Relaxed structures from a DFT study of HfCp2Me2 adsorbed on W(110), with half a layer of O in threefold hollows (2×1)

They can include metastable forms and reference structures, such as a clean host or a free molecule. Learned potentials proposed many of the starting structures, and made any amorphous part.

A slab (C12H16HfO8W64), relaxed in vdW-DF2 with the first 32 atoms held:
101
Lattice="11.2424 0 0 -3.7475 10.5994 0 0 0 29.7714" pbc="T T F"
W 0.937 1.325 5.133
W 3.747 1.325 5.133
W 6.558 1.325 5.133
W 9.369 1.325 5.133
W 0 3.975 5.133
W 2.811 3.975 5.133
W 5.622 3.975 5.133
W 8.431 3.975 5.133
W -0.937 6.625 5.133
W 1.873 6.625 5.133
W 4.684 6.625 5.133
W 7.495 6.625 5.133
W -1.874 9.274 5.133
W 0.937 9.274 5.133
W 3.747 9.274 5.133
W 6.558 9.274 5.133
W 0 0 7.428
W 2.811 0 7.428
W 5.622 0 7.428
W 8.431 0 7.428
W -0.937 2.65 7.428
W 1.873 2.65 7.428
W 4.684 2.65 7.428
W 7.495 2.65 7.428
W -1.874 5.299 7.428
W 0.937 5.299 7.428
W 3.747 5.299 7.428
W 6.558 5.299 7.428
W -2.811 7.95 7.428
W 0 7.95 7.428
W 2.811 7.95 7.428
W 5.622 7.95 7.428
W 3.734 1.34 9.726
W 9.352 1.341 9.707
W 2.805 3.973 9.734
W 8.417 3.991 9.702
W -0.942 6.63 9.748
W 1.859 6.637 9.713
W 7.475 6.648 9.705
W -1.882 9.281 9.741
W 0.919 9.285 9.696
W 6.528 9.288 9.707
W 0.926 1.328 9.75
W 6.541 1.35 9.752
W 0.003 3.978 9.752
W 5.623 3.986 9.752
W 4.675 6.636 9.755
W 3.745 9.282 9.761
W 5.515 0.07 11.953
W 11.122 0.097 11.97
W 7.515 2.625 12.01
W 10.192 2.754 11.967
W 0.958 5.257 12.024
W 6.577 5.265 12.002
W 3.636 5.414 11.954
W 9.254 5.389 11.963
W 0.04 7.908 12.012
W 5.637 7.946 12.043
W 2.681 8.051 11.957
W 8.3 8.056 11.953
W -0.925 10.551 12.008
W 4.691 10.563 12.02
W 1.916 2.621 12.066
W 4.541 2.686 12.1
O 1.351 0.853 13.201
O 6.994 0.939 13.175
O 0.427 3.572 13.196
O 6.151 3.612 13.208
O -0.495 6.22 13.179
O 5.128 6.202 13.185
O -1.427 8.844 13.167
O 4.34 8.847 13.508
C 3.519 2.911 14.18
H 2.483 2.739 14.486
H 7.044 7.273 14.547
H 3.823 3.877 14.588
H 4.108 2.118 14.661
H 1.423 9.901 14.769
H 1.769 7.234 14.989
H 9.603 0.855 15.368
H 7.869 1.214 15.414
C 6.71 7.668 15.489
C 1.865 9.385 15.606
H 7.69 9.666 15.572
C 2.048 7.977 15.721
Hf 4.455 8.972 15.66
C 8.658 0.608 15.864
C 7.068 8.919 16.042
H 5.454 5.996 16.277
C 5.866 6.984 16.413
C 2.336 9.992 16.798
H 8.759 0.912 16.912
H 6.08 0.449 17.014
C 2.64 7.715 16.984
C 6.473 9.008 17.334
H 2.89 6.74 17.372
C 5.756 7.808 17.573
C 2.822 8.965 17.651
H 6.558 9.842 18.012
H 5.219 7.564 18.475
H 3.235 9.107 18.638
